Relaxed point defects in LaPdSb2 (P4/nmm)

Each is one defect in a periodic cell, named by the atoms that it adds and removes. Nearby atoms may have rearranged, and its site needn't be the most stable one. Unless it was free, the lattice is the bulk crystal's, which may come from another functional.

One Sb vacancy (La12Pd12Sb23), relaxed in r2SCAN:
47
Lattice="-4.5235 9.0471 0 0 -4.5235 -10.1825 -13.5706 -9.0471 -20.365" pbc="T T T"
Sb -14.695 -10.177 -29.184
La -12.517 -12.426 -28.041
Sb -12.455 -10.141 -25.466
Sb -14.605 -8.015 -25.482
La -10.159 -10.111 -22.923
La -14.687 -5.725 -22.93
Sb -12.518 -3.417 -21.875
Sb -12.449 -7.938 -21.817
Pd -10.18 -7.856 -20.389
Pd -12.352 -5.656 -20.387
Pd -10.262 -3.455 -20.364
Pd -16.971 -1.19 -20.388
Pd -12.47 -1.203 -20.355
Pd -14.73 -3.304 -20.334
Sb -10.176 -1.154 -18.939
Sb -14.728 -1.045 -18.884
Sb -10.17 -5.683 -18.818
La -12.454 -3.393 -17.891
La -7.858 -7.921 -17.834
La -7.915 -3.387 -17.818
Sb -7.881 -5.691 -15.26
Sb -5.652 -3.398 -15.264
Sb -10.27 -3.299 -15.293
Sb -12.42 -1.174 -15.283
Sb -7.912 -1.11 -15.26
Sb -10.188 1.18 -15.264
La -10.159 -1.11 -12.698
La -5.681 -1.138 -12.697
La -10.172 3.39 -12.677
Sb -3.39 -3.345 -11.665
Sb -7.887 -3.422 -11.594
Sb -7.916 1.156 -11.552
Pd -1.146 -3.459 -10.192
Pd -7.963 -1.151 -10.161
Pd -3.445 -1.077 -10.209
Pd -5.547 1.115 -10.227
Pd -7.897 3.494 -10.174
Pd -5.604 -3.379 -10.141
Sb -5.679 -1.108 -8.718
Sb -5.648 3.353 -8.715
La -3.377 -3.388 -7.658
La -3.39 1.124 -7.635
Sb -3.401 -1.149 -5.079
Sb -3.428 3.425 -5.087
Sb -5.642 5.598 -5.089
La -5.671 7.9 -2.521
Sb -3.315 5.645 -1.566
